Relaxed structures from a DFT study of AlMe2Cl adsorbed on bare Mo(110)

They can include metastable forms and reference structures, such as a clean host or a free molecule. Learned potentials proposed many of the starting structures, and made any amorphous part.

A slab (AlC2ClH6Mo64), relaxed in r2SCAN+rVV10 with the first 32 atoms held:
74
Lattice="10.8912 0 0 -3.6304 10.2683 0 0 0 28" pbc="T T F"
Mo 0.908 1.284 5
Mo 3.63 1.284 5
Mo 6.353 1.284 5
Mo 9.076 1.284 5
Mo 0 3.851 5
Mo 2.723 3.851 5
Mo 5.446 3.851 5
Mo 8.168 3.851 5
Mo -0.908 6.418 5
Mo 1.815 6.418 5
Mo 4.538 6.418 5
Mo 7.261 6.418 5
Mo -1.815 8.985 5
Mo 0.908 8.985 5
Mo 3.63 8.985 5
Mo 6.353 8.985 5
Mo 0 0 7.223
Mo 2.723 0 7.223
Mo 5.446 0 7.223
Mo 8.168 0 7.223
Mo -0.908 2.567 7.223
Mo 1.815 2.567 7.223
Mo 4.538 2.567 7.223
Mo 7.261 2.567 7.223
Mo -1.815 5.134 7.223
Mo 0.908 5.134 7.223
Mo 3.63 5.134 7.223
Mo 6.353 5.134 7.223
Mo -2.723 7.701 7.223
Mo 0 7.701 7.223
Mo 2.723 7.701 7.223
Mo 5.446 7.701 7.223
Mo 3.621 1.272 9.429
Mo 6.355 1.274 9.45
Mo 9.068 1.27 9.438
Mo 5.455 3.854 9.442
Mo 1.834 6.422 9.437
Mo 7.264 6.418 9.442
Mo -1.822 8.976 9.45
Mo 0.899 1.285 9.458
Mo 0 3.851 9.464
Mo 2.718 3.857 9.461
Mo 8.169 3.856 9.468
Mo -0.893 6.41 9.463
Mo 4.551 6.412 9.462
Mo 0.907 8.981 9.456
Mo 3.629 8.982 9.451
Mo 6.347 8.991 9.456
Mo 0.001 0.025 11.591
Mo 2.727 0.008 11.578
Mo 8.169 0.01 11.588
Mo -0.898 2.547 11.621
Mo 1.878 2.523 11.605
Mo 4.507 2.546 11.579
Mo 7.233 2.565 11.605
Mo 0.935 5.108 11.623
Mo 3.598 5.106 11.593
Mo 9.025 5.192 11.611
Mo -2.701 7.715 11.559
Mo 0.01 7.715 11.575
Mo 2.714 7.69 11.585
Mo 5.43 7.728 11.561
Mo 1.846 10.264 11.591
Mo 6.399 5.127 11.729
Cl -0.564 4.236 13.523
H 6.505 6.486 13.64
Al 5.566 3.66 13.777
C 6.157 5.587 14.182
H 5.257 5.907 14.717
H 6.955 5.387 14.905
H 4.804 1.822 15.411
C 5.254 2.809 15.514
H 6.203 2.693 16.047
H 4.597 3.424 16.137

A slab (AlC2ClH6Mo64), relaxed in r2SCAN+rVV10 with the first 32 atoms held:
74
Lattice="10.8912 0 0 -3.6304 10.2683 0 0 0 28" pbc="T T F"
Mo 0.908 1.284 5
Mo 3.63 1.284 5
Mo 6.353 1.284 5
Mo 9.076 1.284 5
Mo 0 3.851 5
Mo 2.723 3.851 5
Mo 5.446 3.851 5
Mo 8.168 3.851 5
Mo -0.908 6.418 5
Mo 1.815 6.418 5
Mo 4.538 6.418 5
Mo 7.261 6.418 5
Mo -1.815 8.985 5
Mo 0.908 8.985 5
Mo 3.63 8.985 5
Mo 6.353 8.985 5
Mo 0 0 7.223
Mo 2.723 0 7.223
Mo 5.446 0 7.223
Mo 8.168 0 7.223
Mo -0.908 2.567 7.223
Mo 1.815 2.567 7.223
Mo 4.538 2.567 7.223
Mo 7.261 2.567 7.223
Mo -1.815 5.134 7.223
Mo 0.908 5.134 7.223
Mo 3.63 5.134 7.223
Mo 6.353 5.134 7.223
Mo -2.723 7.701 7.223
Mo 0 7.701 7.223
Mo 2.723 7.701 7.223
Mo 5.446 7.701 7.223
Mo 0.891 1.272 9.431
Mo 9.075 1.282 9.45
Mo 4.539 6.422 9.447
Mo 3.625 1.284 9.454
Mo 6.336 1.296 9.463
Mo 2.742 3.836 9.456
Mo 8.172 3.848 9.456
Mo -0.001 3.856 9.456
Mo 5.431 3.856 9.462
Mo -0.906 6.418 9.451
Mo 1.826 6.41 9.463
Mo 7.265 6.413 9.453
Mo -1.812 8.987 9.457
Mo 0.911 8.984 9.455
Mo 3.628 8.987 9.451
Mo 6.349 8.975 9.459
Mo 0.006 0.019 11.579
Mo 8.177 0.008 11.585
Mo 1.789 2.536 11.556
Mo -0.903 2.565 11.597
Mo 7.286 2.569 11.566
Mo -1.813 5.14 11.591
Mo 0.883 5.133 11.578
Mo 6.38 5.153 11.567
Mo -2.706 7.704 11.592
Mo -0.01 7.702 11.589
Mo 2.706 7.718 11.588
Mo 5.461 7.722 11.56
Mo 1.818 10.246 11.565
Mo -0.907 10.26 11.595
Mo 4.528 2.569 11.749
Mo 3.668 5.163 11.658
H 5.599 2.039 13.554
Al 2.987 3.376 13.897
Cl 3.43 5.655 14.124
C 4.822 2.53 14.198
H 5.377 3.291 14.755
H 4.525 1.72 14.873
H 1.462 1.902 15.339
H 0.825 3.547 15.274
C 1.741 2.958 15.351
H 2.21 3.181 16.315

A slab (AlC2ClH6Mo64), relaxed in r2SCAN+rVV10 with the first 32 atoms held:
74
Lattice="10.8912 0 0 -3.6304 10.2683 0 0 0 28" pbc="T T F"
Mo 0.908 1.284 5
Mo 3.63 1.284 5
Mo 6.353 1.284 5
Mo 9.076 1.284 5
Mo 0 3.851 5
Mo 2.723 3.851 5
Mo 5.446 3.851 5
Mo 8.168 3.851 5
Mo -0.908 6.418 5
Mo 1.815 6.418 5
Mo 4.538 6.418 5
Mo 7.261 6.418 5
Mo -1.815 8.985 5
Mo 0.908 8.985 5
Mo 3.63 8.985 5
Mo 6.353 8.985 5
Mo 0 0 7.223
Mo 2.723 0 7.223
Mo 5.446 0 7.223
Mo 8.168 0 7.223
Mo -0.908 2.567 7.223
Mo 1.815 2.567 7.223
Mo 4.538 2.567 7.223
Mo 7.261 2.567 7.223
Mo -1.815 5.134 7.223
Mo 0.908 5.134 7.223
Mo 3.63 5.134 7.223
Mo 6.353 5.134 7.223
Mo -2.723 7.701 7.223
Mo 0 7.701 7.223
Mo 2.723 7.701 7.223
Mo 5.446 7.701 7.223
Mo 0.9 1.274 9.427
Mo 2.728 3.849 9.445
Mo 8.186 3.857 9.432
Mo 4.538 6.415 9.445
Mo 0.906 8.966 9.43
Mo 3.643 1.274 9.461
Mo 6.345 1.29 9.468
Mo 9.071 1.288 9.46
Mo -0.003 3.853 9.457
Mo 5.444 3.851 9.467
Mo -0.905 6.417 9.452
Mo 1.826 6.413 9.459
Mo 7.268 6.416 9.451
Mo -1.814 8.986 9.454
Mo 3.622 8.992 9.461
Mo 6.347 8.978 9.454
Mo 0.008 0.017 11.582
Mo 1.786 2.539 11.58
Mo 7.278 2.562 11.618
Mo 9.962 2.568 11.603
Mo 0.891 5.108 11.591
Mo 6.37 5.148 11.568
Mo 9.072 5.126 11.584
Mo -2.703 7.696 11.586
Mo -0.003 7.694 11.581
Mo 2.696 7.749 11.57
Mo 5.459 7.709 11.565
Mo 4.613 10.228 11.592
Mo -0.903 10.266 11.575
Mo 1.831 10.258 11.62
Mo 4.46 2.629 11.673
Mo 3.678 5.13 11.723
Cl 5.843 1.643 13.529
H 3.739 6.539 13.597
Al 2.757 3.725 13.778
C 3.392 5.647 14.158
H 2.49 5.978 14.684
H 4.19 5.469 14.886
H 2.097 1.87 15.437
C 2.461 2.895 15.526
H 3.396 2.876 16.096
H 1.731 3.465 16.108

A slab (AlC2ClH6Mo64), relaxed in r2SCAN+rVV10 with the first 32 atoms held:
74
Lattice="10.8912 0 0 -3.6304 10.2683 0 0 0 28" pbc="T T F"
Mo 0.908 1.284 5
Mo 3.63 1.284 5
Mo 6.353 1.284 5
Mo 9.076 1.284 5
Mo 0 3.851 5
Mo 2.723 3.851 5
Mo 5.446 3.851 5
Mo 8.168 3.851 5
Mo -0.908 6.418 5
Mo 1.815 6.418 5
Mo 4.538 6.418 5
Mo 7.261 6.418 5
Mo -1.815 8.985 5
Mo 0.908 8.985 5
Mo 3.63 8.985 5
Mo 6.353 8.985 5
Mo 0 0 7.223
Mo 2.723 0 7.223
Mo 5.446 0 7.223
Mo 8.168 0 7.223
Mo -0.908 2.567 7.223
Mo 1.815 2.567 7.223
Mo 4.538 2.567 7.223
Mo 7.261 2.567 7.223
Mo -1.815 5.134 7.223
Mo 0.908 5.134 7.223
Mo 3.63 5.134 7.223
Mo 6.353 5.134 7.223
Mo -2.723 7.701 7.223
Mo 0 7.701 7.223
Mo 2.723 7.701 7.223
Mo 5.446 7.701 7.223
Mo 3.613 1.297 9.443
Mo 8.173 3.85 9.447
Mo 5.459 3.867 9.418
Mo -0.904 6.412 9.45
Mo 7.259 6.416 9.443
Mo -1.822 8.965 9.421
Mo 3.624 9.008 9.449
Mo 0.903 1.278 9.453
Mo 6.356 1.28 9.451
Mo 9.074 1.285 9.463
Mo 0.011 3.829 9.46
Mo 2.718 3.859 9.473
Mo 1.816 6.417 9.471
Mo 4.526 6.424 9.47
Mo 0.916 8.983 9.455
Mo 6.35 8.986 9.46
Mo 4.575 2.613 11.529
Mo -0.93 10.225 11.539
Mo 7.256 2.567 11.597
Mo 9.968 2.561 11.57
Mo -1.799 5.14 11.588
Mo 3.705 5.097 11.639
Mo 6.35 5.137 11.571
Mo 0.882 5.176 11.596
Mo -2.717 7.701 11.574
Mo -0.061 7.75 11.606
Mo 2.688 7.743 11.625
Mo 5.459 7.702 11.579
Mo 1.799 10.258 11.643
Mo 4.525 10.267 11.587
Mo 7.24 10.263 11.59
Mo 1.814 2.527 11.785
Cl 2.362 6.034 13.528
Al 3.479 1.446 13.722
H 0.932 3.117 13.669
C 1.759 2.557 14.175
H 1.245 1.819 14.795
H 2.231 3.31 14.814
H 5.064 0.317 15.4
C 4.162 0.926 15.482
H 3.413 0.35 16.033
H 4.408 1.811 16.076

A slab (AlC2ClH6Mo64), relaxed in r2SCAN+rVV10 with the first 32 atoms held:
74
Lattice="10.8912 0 0 -3.6304 10.2683 0 0 0 28" pbc="T T F"
Mo 0.908 1.284 5
Mo 3.63 1.284 5
Mo 6.353 1.284 5
Mo 9.076 1.284 5
Mo 0 3.851 5
Mo 2.723 3.851 5
Mo 5.446 3.851 5
Mo 8.168 3.851 5
Mo -0.908 6.418 5
Mo 1.815 6.418 5
Mo 4.538 6.418 5
Mo 7.261 6.418 5
Mo -1.815 8.985 5
Mo 0.908 8.985 5
Mo 3.63 8.985 5
Mo 6.353 8.985 5
Mo 0 0 7.223
Mo 2.723 0 7.223
Mo 5.446 0 7.223
Mo 8.168 0 7.223
Mo -0.908 2.567 7.223
Mo 1.815 2.567 7.223
Mo 4.538 2.567 7.223
Mo 7.261 2.567 7.223
Mo -1.815 5.134 7.223
Mo 0.908 5.134 7.223
Mo 3.63 5.134 7.223
Mo 6.353 5.134 7.223
Mo -2.723 7.701 7.223
Mo 0 7.701 7.223
Mo 2.723 7.701 7.223
Mo 5.446 7.701 7.223
Mo 6.347 1.284 9.45
Mo 9.06 1.271 9.422
Mo 0.019 3.838 9.444
Mo 1.826 6.436 9.418
Mo 7.285 6.419 9.449
Mo 0.905 8.989 9.447
Mo 3.63 8.983 9.443
Mo 0.904 1.278 9.453
Mo 3.606 1.286 9.46
Mo 2.733 3.849 9.473
Mo 5.444 3.851 9.471
Mo 8.164 3.857 9.455
Mo -0.912 6.419 9.451
Mo 4.548 6.408 9.47
Mo -1.813 8.983 9.462
Mo 6.356 8.982 9.46
Mo 9.952 2.533 11.54
Mo 0.939 5.185 11.53
Mo 5.445 0.017 11.588
Mo 8.167 0.006 11.575
Mo 7.327 2.525 11.606
Mo 4.587 2.557 11.596
Mo 6.405 5.115 11.625
Mo 9.072 5.116 11.643
Mo 3.569 5.192 11.639
Mo 0.001 7.697 11.596
Mo 2.727 7.699 11.571
Mo 5.441 7.714 11.579
Mo 8.171 7.689 11.587
Mo 7.263 10.248 11.589
Mo -0.909 10.252 11.57
Mo 1.777 2.551 11.784
Cl 4.903 4.238 13.527
H 2.634 1.919 13.669
Al 0.21 3.766 13.722
C 1.83 2.514 14.173
H 1.307 1.786 14.799
H 2.383 3.214 14.807
H -1.35 4.923 15.405
C -0.505 4.236 15.484
H -0.845 3.34 16.011
H 0.264 4.715 16.098

A slab (AlC2ClH6Mo64), relaxed in r2SCAN+rVV10 with the first 32 atoms held:
74
Lattice="10.8912 0 0 -3.6304 10.2683 0 0 0 28" pbc="T T F"
Mo 0.908 1.284 5
Mo 3.63 1.284 5
Mo 6.353 1.284 5
Mo 9.076 1.284 5
Mo 0 3.851 5
Mo 2.723 3.851 5
Mo 5.446 3.851 5
Mo 8.168 3.851 5
Mo -0.908 6.418 5
Mo 1.815 6.418 5
Mo 4.538 6.418 5
Mo 7.261 6.418 5
Mo -1.815 8.985 5
Mo 0.908 8.985 5
Mo 3.63 8.985 5
Mo 6.353 8.985 5
Mo 0 0 7.223
Mo 2.723 0 7.223
Mo 5.446 0 7.223
Mo 8.168 0 7.223
Mo -0.908 2.567 7.223
Mo 1.815 2.567 7.223
Mo 4.538 2.567 7.223
Mo 7.261 2.567 7.223
Mo -1.815 5.134 7.223
Mo 0.908 5.134 7.223
Mo 3.63 5.134 7.223
Mo 6.353 5.134 7.223
Mo -2.723 7.701 7.223
Mo 0 7.701 7.223
Mo 2.723 7.701 7.223
Mo 5.446 7.701 7.223
Mo 0.9 1.275 9.427
Mo 2.728 3.849 9.445
Mo 8.186 3.857 9.432
Mo 4.538 6.415 9.445
Mo 0.906 8.966 9.429
Mo 3.643 1.274 9.462
Mo 6.345 1.29 9.468
Mo 9.071 1.288 9.46
Mo -0.003 3.853 9.457
Mo 5.444 3.851 9.468
Mo -0.905 6.417 9.452
Mo 1.826 6.413 9.458
Mo 7.268 6.416 9.451
Mo -1.814 8.986 9.454
Mo 3.622 8.992 9.461
Mo 6.347 8.978 9.453
Mo 0.008 0.017 11.582
Mo 1.786 2.539 11.58
Mo 7.278 2.562 11.618
Mo 9.962 2.568 11.603
Mo 0.89 5.108 11.59
Mo 6.369 5.148 11.569
Mo 9.072 5.126 11.584
Mo -2.702 7.696 11.586
Mo -0.003 7.694 11.581
Mo 2.696 7.749 11.57
Mo 5.459 7.71 11.565
Mo 4.614 10.228 11.592
Mo -0.903 10.266 11.575
Mo 1.831 10.258 11.62
Mo 4.459 2.629 11.675
Mo 3.679 5.13 11.723
Cl 5.846 1.642 13.528
H 3.73 6.545 13.595
Al 2.754 3.726 13.778
C 3.379 5.653 14.155
H 2.473 5.984 14.675
H 4.173 5.479 14.889
H 2.054 1.889 15.44
C 2.461 2.897 15.527
H 3.407 2.834 16.075
H 1.768 3.492 16.13

A slab (AlC2ClH6Mo64), relaxed in r2SCAN+rVV10 with the first 32 atoms held:
74
Lattice="10.8912 0 0 -3.6304 10.2683 0 0 0 28" pbc="T T F"
Mo 0.908 1.284 5
Mo 3.63 1.284 5
Mo 6.353 1.284 5
Mo 9.076 1.284 5
Mo 0 3.851 5
Mo 2.723 3.851 5
Mo 5.446 3.851 5
Mo 8.168 3.851 5
Mo -0.908 6.418 5
Mo 1.815 6.418 5
Mo 4.538 6.418 5
Mo 7.261 6.418 5
Mo -1.815 8.985 5
Mo 0.908 8.985 5
Mo 3.63 8.985 5
Mo 6.353 8.985 5
Mo 0 0 7.223
Mo 2.723 0 7.223
Mo 5.446 0 7.223
Mo 8.168 0 7.223
Mo -0.908 2.567 7.223
Mo 1.815 2.567 7.223
Mo 4.538 2.567 7.223
Mo 7.261 2.567 7.223
Mo -1.815 5.134 7.223
Mo 0.908 5.134 7.223
Mo 3.63 5.134 7.223
Mo 6.353 5.134 7.223
Mo -2.723 7.701 7.223
Mo 0 7.701 7.223
Mo 2.723 7.701 7.223
Mo 5.446 7.701 7.223
Mo 6.347 1.284 9.45
Mo 9.06 1.271 9.422
Mo 0.019 3.838 9.444
Mo 1.826 6.436 9.418
Mo 7.285 6.419 9.448
Mo 0.905 8.989 9.447
Mo 3.63 8.983 9.443
Mo 0.904 1.277 9.453
Mo 3.606 1.286 9.46
Mo 2.733 3.849 9.473
Mo 5.444 3.851 9.471
Mo 8.164 3.857 9.455
Mo -0.912 6.419 9.451
Mo 4.548 6.408 9.47
Mo -1.813 8.983 9.462
Mo 6.356 8.982 9.46
Mo 9.951 2.532 11.539
Mo 0.939 5.184 11.531
Mo 5.446 0.016 11.588
Mo 8.167 0.006 11.575
Mo 7.327 2.525 11.605
Mo 4.587 2.557 11.596
Mo 6.405 5.115 11.625
Mo 9.072 5.115 11.643
Mo 3.569 5.192 11.639
Mo 0.001 7.697 11.596
Mo 2.727 7.699 11.571
Mo 5.441 7.714 11.579
Mo 8.171 7.689 11.587
Mo 7.263 10.248 11.59
Mo -0.909 10.252 11.57
Mo 1.777 2.551 11.784
Cl 4.903 4.238 13.527
H 2.637 1.922 13.668
Al 0.208 3.762 13.722
C 1.831 2.513 14.173
H 1.31 1.782 14.797
H 2.381 3.213 14.809
H -1.384 4.876 15.404
C -0.509 4.228 15.484
H -0.802 3.327 16.031
H 0.244 4.751 16.081

A slab (AlC2ClH6Mo64), relaxed in r2SCAN+rVV10 with the first 32 atoms held:
74
Lattice="10.8912 0 0 -3.6304 10.2683 0 0 0 28" pbc="T T F"
Mo 0.908 1.284 5
Mo 3.63 1.284 5
Mo 6.353 1.284 5
Mo 9.076 1.284 5
Mo 0 3.851 5
Mo 2.723 3.851 5
Mo 5.446 3.851 5
Mo 8.168 3.851 5
Mo -0.908 6.418 5
Mo 1.815 6.418 5
Mo 4.538 6.418 5
Mo 7.261 6.418 5
Mo -1.815 8.985 5
Mo 0.908 8.985 5
Mo 3.63 8.985 5
Mo 6.353 8.985 5
Mo 0 0 7.223
Mo 2.723 0 7.223
Mo 5.446 0 7.223
Mo 8.168 0 7.223
Mo -0.908 2.567 7.223
Mo 1.815 2.567 7.223
Mo 4.538 2.567 7.223
Mo 7.261 2.567 7.223
Mo -1.815 5.134 7.223
Mo 0.908 5.134 7.223
Mo 3.63 5.134 7.223
Mo 6.353 5.134 7.223
Mo -2.723 7.701 7.223
Mo 0 7.701 7.223
Mo 2.723 7.701 7.223
Mo 5.446 7.701 7.223
Mo 3.615 1.276 9.433
Mo 9.081 1.282 9.442
Mo 0 3.847 9.446
Mo 7.262 6.433 9.432
Mo 3.625 8.975 9.427
Mo 6.354 8.975 9.446
Mo 0.897 1.294 9.455
Mo 6.345 1.293 9.469
Mo 2.734 3.846 9.456
Mo 5.452 3.847 9.467
Mo 8.172 3.848 9.471
Mo -0.912 6.424 9.457
Mo 1.81 6.409 9.453
Mo 4.543 6.415 9.457
Mo -1.82 8.99 9.457
Mo 0.905 8.987 9.458
Mo 2.715 0.007 11.586
Mo 10.871 0.012 11.609
Mo 7.317 2.489 11.636
Mo 1.854 2.569 11.573
Mo 4.517 2.58 11.624
Mo 0.918 5.147 11.566
Mo 6.333 5.149 11.615
Mo -1.816 5.173 11.554
Mo 3.571 5.184 11.59
Mo -0.006 7.716 11.59
Mo 2.734 7.715 11.581
Mo 5.464 7.686 11.592
Mo 8.162 7.713 11.586
Mo 4.502 10.242 11.58
Mo 1.805 10.261 11.583
Mo -0.885 2.583 11.732
Cl 5.989 3.47 13.531
H -0.642 3.888 13.678
Al 9.177 1.116 13.778
C -1.031 3.001 14.21
H 8.979 3.356 14.755
H -0.241 2.75 14.926
H 4.658 9.557 15.362
C 8.757 0.265 15.491
H 9.674 0.126 16.073
H 8.082 0.894 16.079

The free adsorbate (AlC2ClH6), relaxed in r2SCAN+rVV10:
10
AlC2ClH6
Al -0.462 0.333 -0.142
C 1.242 1.238 0.032
H 1.618 1.539 -0.951
H 2.006 0.61 0.495
H 1.155 2.156 0.618
C -0.798 -1.555 0.13
H 0.052 -2.08 0.57
H -1.03 -2.045 -0.82
H -1.667 -1.715 0.773
Cl -2.116 1.518 -0.705

A slab (AlC2ClH6Mo64), relaxed in rev-vdW-DF2 with the first 32 atoms held:
74
Lattice="10.9054 0 0 -3.6351 10.2817 0 0 0 28.0364" pbc="T T F"
Mo 0.909 1.286 5.007
Mo 3.635 1.286 5.007
Mo 6.361 1.286 5.007
Mo 9.088 1.286 5.007
Mo 0 3.856 5.007
Mo 2.727 3.856 5.007
Mo 5.453 3.856 5.007
Mo 8.179 3.856 5.007
Mo -0.909 6.426 5.007
Mo 1.817 6.426 5.007
Mo 4.544 6.426 5.007
Mo 7.27 6.426 5.007
Mo -1.817 8.997 5.007
Mo 0.909 8.997 5.007
Mo 3.635 8.997 5.007
Mo 6.361 8.997 5.007
Mo 0 0 7.232
Mo 2.727 0 7.232
Mo 5.453 0 7.232
Mo 8.179 0 7.232
Mo -0.909 2.57 7.232
Mo 1.817 2.57 7.232
Mo 4.544 2.57 7.232
Mo 7.27 2.57 7.232
Mo -1.817 5.141 7.232
Mo 0.909 5.141 7.232
Mo 3.635 5.141 7.232
Mo 6.361 5.141 7.232
Mo -2.727 7.711 7.232
Mo 0 7.711 7.232
Mo 2.727 7.711 7.232
Mo 5.453 7.711 7.232
Mo 0.906 1.289 9.469
Mo 3.639 1.283 9.46
Mo 6.355 1.291 9.471
Mo 9.089 1.284 9.463
Mo 2.736 3.846 9.469
Mo -0.002 3.858 9.463
Mo 5.442 3.863 9.478
Mo 8.171 3.86 9.471
Mo -0.904 6.425 9.459
Mo 1.822 6.423 9.458
Mo 4.557 6.42 9.469
Mo 7.274 6.423 9.46
Mo -1.82 8.998 9.471
Mo 0.911 8.992 9.459
Mo 3.632 8.997 9.463
Mo 6.357 8.998 9.469
Mo 8.187 0.007 11.609
Mo 10.897 0.006 11.611
Mo 1.791 2.55 11.576
Mo 7.283 2.561 11.579
Mo 9.992 2.56 11.609
Mo -1.789 5.141 11.586
Mo 0.884 5.144 11.593
Mo 3.616 5.154 11.626
Mo -2.715 7.721 11.589
Mo -0.003 7.713 11.595
Mo 2.715 7.733 11.593
Mo 5.463 7.743 11.576
Mo -0.914 10.267 11.589
Mo 1.827 10.255 11.586
Mo 4.529 2.523 11.698
Mo 6.401 5.171 11.698
H 4.339 1.493 13.737
H 7.31 5.692 13.737
Al 4.983 4.188 13.805
Cl 3.105 5.516 14.139
C 4.563 2.345 14.432
C 6.58 5.199 14.431
H 5.428 1.998 15.02
H 7.194 4.5 15.021
H 3.668 2.407 15.073
H 6.223 6.023 15.07

A slab (AlC2ClH6Mo64), relaxed in vdW-DF2 with the first 32 atoms held:
74
Lattice="11.1831 0 0 -3.7277 10.5435 0 0 0 28.7504" pbc="T T F"
Mo 0.932 1.318 5.134
Mo 3.727 1.318 5.134
Mo 6.523 1.318 5.134
Mo 9.319 1.318 5.134
Mo 0 3.954 5.134
Mo 2.796 3.954 5.134
Mo 5.592 3.954 5.134
Mo 8.387 3.954 5.134
Mo -0.932 6.59 5.134
Mo 1.864 6.59 5.134
Mo 4.66 6.59 5.134
Mo 7.456 6.59 5.134
Mo -1.864 9.226 5.134
Mo 0.932 9.226 5.134
Mo 3.727 9.226 5.134
Mo 6.523 9.226 5.134
Mo 0 0 7.417
Mo 2.796 0 7.417
Mo 5.592 0 7.417
Mo 8.387 0 7.417
Mo -0.932 2.636 7.417
Mo 1.864 2.636 7.417
Mo 4.66 2.636 7.417
Mo 7.456 2.636 7.417
Mo -1.864 5.272 7.417
Mo 0.932 5.272 7.417
Mo 3.727 5.272 7.417
Mo 6.523 5.272 7.417
Mo -2.796 7.907 7.417
Mo 0 7.907 7.417
Mo 2.796 7.907 7.417
Mo 5.592 7.907 7.417
Mo 0.924 1.32 9.71
Mo 3.732 1.321 9.706
Mo 6.511 1.324 9.711
Mo 9.315 1.319 9.711
Mo -0.015 3.952 9.688
Mo 2.8 3.954 9.728
Mo 5.59 3.95 9.702
Mo 8.394 3.954 9.706
Mo -0.929 6.585 9.709
Mo 1.872 6.582 9.731
Mo 4.646 6.595 9.725
Mo 7.463 6.597 9.681
Mo -1.859 9.235 9.706
Mo 0.939 9.216 9.71
Mo 3.727 9.241 9.687
Mo 6.52 9.225 9.712
Mo 8.384 0.011 11.898
Mo 11.166 0.003 11.898
Mo 1.83 2.618 11.862
Mo 10.241 2.637 11.9
Mo 7.456 2.656 11.908
Mo -1.835 5.263 11.898
Mo 0.899 5.284 11.929
Mo 6.537 5.299 11.906
Mo 2.769 7.929 11.937
Mo 5.594 7.922 11.877
Mo 8.376 7.891 11.893
Mo -0.082 7.955 11.891
Mo -0.941 10.535 11.884
Mo 1.885 10.49 11.871
Mo 4.632 2.627 12.036
Mo 3.832 5.213 11.963
Cl 2.45 6.17 13.947
Al 5.698 3.978 14.163
H 4.032 1.604 14.253
C 4.556 2.396 14.797
H 5.277 1.882 15.443
H 3.802 2.889 15.42
H 6.948 5.838 15.516
C 6.327 4.976 15.763
H 5.462 5.33 16.335
H 6.909 4.311 16.412

A slab (AlC2ClH6Mo64), relaxed in rev-vdW-DF2 with the first 32 atoms held:
74
Lattice="10.9054 0 0 -3.6351 10.2817 0 0 0 28.0364" pbc="T T F"
Mo 0.909 1.286 5.007
Mo 3.635 1.286 5.007
Mo 6.361 1.286 5.007
Mo 9.088 1.286 5.007
Mo 0 3.856 5.007
Mo 2.727 3.856 5.007
Mo 5.453 3.856 5.007
Mo 8.179 3.856 5.007
Mo -0.909 6.426 5.007
Mo 1.817 6.426 5.007
Mo 4.544 6.426 5.007
Mo 7.27 6.426 5.007
Mo -1.817 8.997 5.007
Mo 0.909 8.997 5.007
Mo 3.635 8.997 5.007
Mo 6.361 8.997 5.007
Mo 0 0 7.232
Mo 2.727 0 7.232
Mo 5.453 0 7.232
Mo 8.179 0 7.232
Mo -0.909 2.57 7.232
Mo 1.817 2.57 7.232
Mo 4.544 2.57 7.232
Mo 7.27 2.57 7.232
Mo -1.817 5.141 7.232
Mo 0.909 5.141 7.232
Mo 3.635 5.141 7.232
Mo 6.361 5.141 7.232
Mo -2.727 7.711 7.232
Mo 0 7.711 7.232
Mo 2.727 7.711 7.232
Mo 5.453 7.711 7.232
Mo 0.901 1.276 9.434
Mo 8.195 3.861 9.444
Mo 0.908 8.979 9.441
Mo 3.65 1.277 9.476
Mo 6.353 1.293 9.477
Mo 9.083 1.291 9.468
Mo -0.006 3.857 9.464
Mo 2.73 3.857 9.453
Mo 5.449 3.857 9.481
Mo -0.904 6.425 9.466
Mo 1.831 6.419 9.47
Mo 4.543 6.423 9.458
Mo 7.278 6.424 9.464
Mo -1.814 8.997 9.466
Mo 3.627 9.006 9.468
Mo 6.356 8.988 9.464
Mo 0.009 0.013 11.596
Mo 1.787 2.539 11.59
Mo 7.288 2.558 11.63
Mo 9.975 2.574 11.612
Mo -1.814 5.134 11.601
Mo 0.905 5.118 11.609
Mo 6.385 5.158 11.576
Mo -2.708 7.707 11.601
Mo 0.002 7.705 11.6
Mo 5.466 7.719 11.585
Mo 2.708 7.761 11.575
Mo 4.618 10.239 11.598
Mo -0.906 10.273 11.588
Mo 1.839 10.275 11.636
Mo 4.456 2.629 11.671
Mo 3.671 5.145 11.753
Cl 5.815 1.675 13.548
H 4.015 6.405 13.693
Al 2.689 3.741 13.802
C 3.615 5.525 14.246
H 4.439 5.201 14.903
H 2.797 5.94 14.86
H 1.736 1.904 15.357
C 2.254 2.861 15.509
H 3.179 2.667 16.077
H 1.609 3.509 16.124
